Relaxed structures from a DFT study of one Re atom on free-standing monolayer 1H-WS2 with one W vacancy

They can include metastable forms and reference structures, such as a clean host or a free molecule. Learned potentials proposed many of the starting structures, and made any amorphous part.

A slab (ReS54W26, net moment 3 μB), relaxed in r2SCAN+rVV10:
81
Lattice="14.2655 8.2362 0 -14.2655 8.2362 0 0 0 17" pbc="T T F"
S -3.176 1.833 6.934
S 3.172 1.831 6.935
S -7.924 4.574 6.939
S -4.756 4.578 6.939
S -1.585 4.577 6.936
S 1.582 4.575 6.937
S 4.753 4.577 6.939
S 7.922 4.574 6.939
S -9.51 7.318 6.937
S -6.341 7.321 6.938
S -3.171 7.321 6.938
S -0.001 7.323 6.939
S 3.168 7.32 6.938
S 6.339 7.32 6.938
S 9.508 7.318 6.936
S -7.925 10.065 6.939
S -4.756 10.067 6.938
S -1.587 10.066 6.939
S 1.586 10.066 6.939
S 4.754 10.066 6.938
S 7.922 10.065 6.939
S -3.172 12.813 6.937
S -0.001 12.808 6.935
S 3.172 12.811 6.937
S -0.003 1.817 6.96
S -12.69 7.325 6.958
S 12.69 7.329 6.96
W -4.756 2.745 8.5
W 4.753 2.744 8.5
W -1.604 2.753 8.5
W 1.597 2.75 8.5
W -9.51 5.49 8.501
W -6.341 5.492 8.5
W -3.168 5.492 8.5
W -0.001 5.491 8.5
W 3.166 5.49 8.5
W 6.338 5.491 8.5
W 9.508 5.49 8.5
Re -14.261 8.233 8.5
W -11.083 8.244 8.501
W -7.927 8.233 8.501
W -4.756 8.237 8.5
W -1.587 8.236 8.5
W 1.584 8.236 8.5
W 4.754 8.235 8.5
W 7.925 8.232 8.5
W 11.078 8.247 8.5
W -6.341 10.981 8.5
W -3.172 10.984 8.5
W -0.001 10.983 8.501
W 3.171 10.983 8.501
W 6.338 10.98 8.5
W -1.584 13.713 8.5
W 1.584 13.711 8.501
S -0.003 1.817 10.04
S -12.69 7.326 10.042
S 12.69 7.329 10.041
S -3.176 1.833 10.066
S 3.172 1.831 10.066
S -7.924 4.574 10.062
S -4.756 4.578 10.061
S -1.585 4.577 10.064
S 1.582 4.575 10.063
S 4.753 4.577 10.062
S 7.922 4.574 10.062
S -9.51 7.318 10.064
S -6.341 7.321 10.063
S -3.171 7.321 10.063
S -0.001 7.323 10.062
S 3.168 7.32 10.063
S 6.339 7.32 10.063
S 9.508 7.319 10.064
S -7.925 10.065 10.062
S -4.756 10.067 10.062
S -1.588 10.066 10.062
S 1.585 10.066 10.062
S 4.754 10.066 10.063
S 7.922 10.065 10.061
S -3.172 12.813 10.063
S -0.001 12.809 10.066
S 3.172 12.811 10.064
